Relaxed structures: Cmcm CaAg(010) on R-3 CaMgC2O6(10-14)

2 cells of CaAg(010) on 1 of CaMgC2O6(10-14), with [001] along [1-210]; the film is strained by +2.2% and −4.0% in the plane and +0.7% along its normal. The learned potential PET-MAD placed the film on the substrate, for up to three pairs of terminations. DFT then relaxed up to 6 Å on each side of the interface, with the rest of the substrate held and the rest of the film rigid, and the same atoms of each slab alone.

The interface (12 Ag, 14 C, 19 Ca, 7 Mg and 42 O atoms), relaxed in r2SCAN+rVV10:
94
Lattice="4.7992 0 0 0 7.6422 0 0 0 50.4" pbc="T T F"
O 1.958 5.859 7.527
O 3.328 2.175 7.667
O 1.221 2.719 8.193
C 2.479 6.805 8.174
O 3.774 6.944 8.207
Ca 0.036 4.792 8.317
Mg 0.034 1.049 8.435
C 2.5 2.836 8.357
O 1.75 7.634 8.868
O 2.934 3.701 9.224
O 4.312 1.306 10.363
O 0.768 5.148 10.517
C 0.018 2.209 11.129
O 3.528 5.79 11.13
Ca 2.375 0.209 11.159
O 1.291 2.314 11.218
Mg 2.41 4.046 11.167
C 0.003 5.873 11.253
O 4.052 2.958 11.829
O 0.518 6.713 12.072
O 1.889 4.35 13.158
O 3.17 0.499 13.407
O 1.119 1.141 14.016
Ca 0 3.229 14.046
C 2.4 5.221 13.961
Mg 0 7.05 14.046
C 2.4 1.238 14.132
O 3.68 5.318 14.077
O 1.63 5.959 14.686
O 2.91 2.108 14.935
O 4.288 7.364 16.02
O 0.77 3.513 16.269
C 0 0.592 16.823
O 1.281 0.689 16.939
Mg 2.4 2.422 16.909
O 3.518 4.155 16.878
Ca 2.4 6.243 16.909
C 0 4.251 16.994
O 4.029 1.331 17.548
O 0.511 5.122 17.797
O 1.889 2.736 18.882
O 3.17 6.527 19.131
C 2.4 3.606 19.685
O 1.119 7.168 19.74
Ca 0 1.615 19.77
O 3.68 3.703 19.801
Mg 0 5.436 19.77
C 2.4 7.265 19.856
O 1.63 4.344 20.41
O 2.91 0.493 20.659
O 4.276 5.77 21.775
O 0.777 1.905 21.986
Mg 2.417 0.77 22.636
O 3.524 2.515 22.601
Ca 2.404 4.6 22.614
C 0.015 6.613 22.589
C 0 2.627 22.709
O 1.297 6.685 22.664
O 4.075 7.343 23.344
O 0.493 3.503 23.512
O 1.849 1.151 24.555
O 3.061 4.842 24.879
C 2.312 1.993 25.394
O 1.024 5.561 25.433
Mg 4.743 3.83 25.473
C 2.303 5.669 25.505
O 3.579 2.11 25.598
Ca 0.024 0.077 25.663
O 1.497 2.667 26.128
O 2.802 6.626 26.198
Ca 2.41 2.569 28.31
Ca 2.47 6.391 28.504
Ag 0.057 0.657 29.106
Ag 0.016 4.431 29.109
Ag 2.449 0.739 30.798
Ag 2.421 4.399 30.792
Ca 0.032 2.568 31.596
Ca 0.054 6.386 31.578
Ca 2.448 0.646 34.002
Ca 2.448 4.467 34.002
Ag 0.049 2.558 34.787
Ag 0.049 6.379 34.787
Ag 2.448 2.556 36.446
Ag 2.448 6.377 36.446
Ca 0.048 0.645 37.231
Ca 0.048 4.466 37.231
Ca 2.449 2.555 39.639
Ca 2.449 6.376 39.639
Ag 0.052 0.648 40.415
Ag 0.052 4.469 40.415
Ag 2.452 0.645 42.044
Ag 2.452 4.466 42.044
Ca 0.052 2.554 42.832
Ca 0.052 6.375 42.832

The strained slab of Cmcm CaAg(010) alone (12 Ag and 12 Ca atoms), relaxed in r2SCAN+rVV10:
24
Lattice="4.7992 0 0 0 7.6422 0 0 0 28" pbc="T T F"
Ca 2.46 2.543 6.785
Ca 2.46 6.364 6.785
Ag 0.06 0.634 7.572
Ag 0.06 4.455 7.572
Ag 2.46 0.635 9.202
Ag 2.46 4.457 9.202
Ca 0.059 2.544 9.977
Ca 0.059 6.365 9.977
Ca 2.459 0.633 12.386
Ca 2.459 4.454 12.386
Ag 0.059 2.545 13.171
Ag 0.059 6.366 13.171
Ag 2.459 2.543 14.829
Ag 2.459 6.365 14.829
Ca 0.059 0.632 15.614
Ca 0.059 4.454 15.614
Ca 2.46 2.542 18.022
Ca 2.46 6.363 18.022
Ag 0.063 0.635 18.798
Ag 0.063 4.456 18.798
Ag 2.463 0.632 20.427
Ag 2.463 4.453 20.427
Ca 0.062 2.541 21.215
Ca 0.062 6.362 21.215
